Relaxed surfaces of SbIBa2 (R-3m)

Miller indices refer to the conventional cell with roughly a = 5.0 Å, c = 24.4 Å. A slab's termination, or an adsorbate's site, needn't be the most stable one. Unless it was free, the lattice is the bulk crystal's, which may come from another functional.

A (0001) slab (8 Ba, 4 I and 4 Sb atoms), relaxed in r2SCAN+rVV10:
16
Lattice="5.0512 0 0 0 8.7489 0 0 0 32.1591" pbc="T T F"
I 0 0.118 8.048
Ba 2.526 7.455 10.091
Ba 0 2.774 10.289
Sb 0 5.833 11.863
Sb 2.526 1.457 12.109
Ba 2.526 4.449 13.723
Ba 0 8.675 13.821
I 0 2.954 16.044
I 2.526 7.253 16.115
Ba 2.526 1.532 18.338
Ba 0 5.758 18.436
Sb 0 0.001 20.05
Sb 2.526 4.374 20.296
Ba 2.526 7.433 21.87
Ba 0 2.752 22.068
I 2.526 1.34 24.112

A (0001) slab (4 Ba, 2 I and 2 Sb atoms), relaxed in r2SCAN+rVV10 with the first 3 atoms held:
8
Lattice="5.0512 0 0 -2.5256 4.3744 0 0 0 29.8608" pbc="T T F"
Sb 2.526 1.458 11.99
Ba 0 0 13.781
I 0 2.916 16.08
I 0 0 8.049
Ba 0 2.916 9.862
Ba 2.526 1.458 18.207
Sb 0 0 20.127
Ba 0 2.916 21.817

A (10-14) slab (8 Ba, 4 I and 4 Sb atoms), relaxed in r2SCAN+rVV10:
16
Lattice="5.0512 0 0 0 10.0461 0 0 0 26.7792" pbc="T T F"
Ba 0 5.274 8.027
I 2.526 2.543 8.069
Sb 2.526 7.46 8.056
Ba 0 9.782 8.211
Ba 2.526 7.743 11.463
I 0 5.019 11.607
Sb 0 10.043 11.612
Ba 2.526 2.296 11.746
Ba 0 0.244 15.034
Sb 2.526 2.543 15.167
I 2.526 7.567 15.172
Ba 0 4.843 15.316
Ba 2.526 2.804 18.569
Sb 0 5.126 18.723
I 0 10.042 18.71
Ba 2.526 7.312 18.752

A (10-17) slab (24 Ba, 12 I and 12 Sb atoms), relaxed in r2SCAN+rVV10:
48
Lattice="10.1023 0 0 -2.5256 13.0801 0 0 0 32.2132" pbc="T T F"
I -0.003 7.466 7.954
Ba 2.389 4.984 8.803
Ba 7.715 4.98 8.805
Sb 5.046 2.813 9.233
Sb 0.006 2.684 9.396
Ba 2.569 0.629 9.875
Ba 7.534 0.651 9.889
I 7.541 11.167 10.638
I 2.557 11.167 10.686
Ba -0.005 8.53 11.375
Ba 5.056 8.584 11.586
Sb 2.538 6.281 11.958
Sb 7.564 6.273 11.962
Ba 5.047 4.021 12.443
Ba 0.004 4.025 12.541
I 2.546 1.432 13.389
I 7.557 1.439 13.397
Ba 7.578 11.925 14.222
Ba 2.525 11.934 14.289
Sb -0.001 9.667 14.681
Sb 5.054 9.664 14.774
Ba 2.506 7.413 15.189
Ba 7.597 7.41 15.191
I 0.003 4.837 16.134
I 5.049 4.829 16.08
Ba 2.546 2.254 17.024
Ba 7.556 2.257 17.022
Sb 10.1 0.002 17.439
Sb 5.053 -0.001 17.532
Ba 0.001 10.813 17.924
Ba 5.05 10.822 17.991
I 2.505 8.234 18.824
I 7.596 8.227 18.817
Ba 5.047 5.642 19.672
Ba 0.004 5.645 19.771
Sb 2.513 3.385 20.255
Sb 7.589 3.394 20.251
Ba -0.005 1.083 20.627
Ba 5.056 1.136 20.838
I -0.031 11.579 21.527
I 5.087 11.58 21.575
Ba 2.482 9.038 22.339
Ba 7.62 9.015 22.324
Sb 5.045 6.983 22.818
Sb 0.005 6.853 22.98
Ba 2.662 4.682 23.411
Ba 7.438 4.687 23.408
I 5.054 2.201 24.26

A (1 0 -1 10) slab (14 Ba, 7 I and 7 Sb atoms), relaxed in r2SCAN+rVV10:
28
Lattice="5.0512 0 0 0 16.719 0 0 0 30.339" pbc="T T F"
Ba 0 8.623 8.006
Sb 2.526 6.59 8.799
I 0 15.112 8.865
Ba 0 4.571 9.775
Ba 2.526 12.932 10.008
Sb 0 10.577 10.733
I 2.526 2.269 10.917
Ba 2.526 8.474 11.726
Ba 0 16.515 12.12
I 0 6.048 13.034
Sb 2.526 14.349 13.071
Ba 0 12.214 13.811
Ba 2.526 3.59 14.323
Sb 0 1.458 15.17
I 2.526 9.818 15.17
Ba 2.526 16.045 16.016
Ba 0 7.422 16.528
Sb 2.526 5.286 17.268
I 0 13.588 17.305
Ba 0 3.121 18.219
Ba 2.526 11.162 18.613
I 2.526 0.648 19.422
Sb 0 9.059 19.606
Ba 2.526 6.703 20.331
Ba 0 15.065 20.564
I 0 4.524 21.474
Sb 2.526 13.046 21.54
Ba 0 11.013 22.333
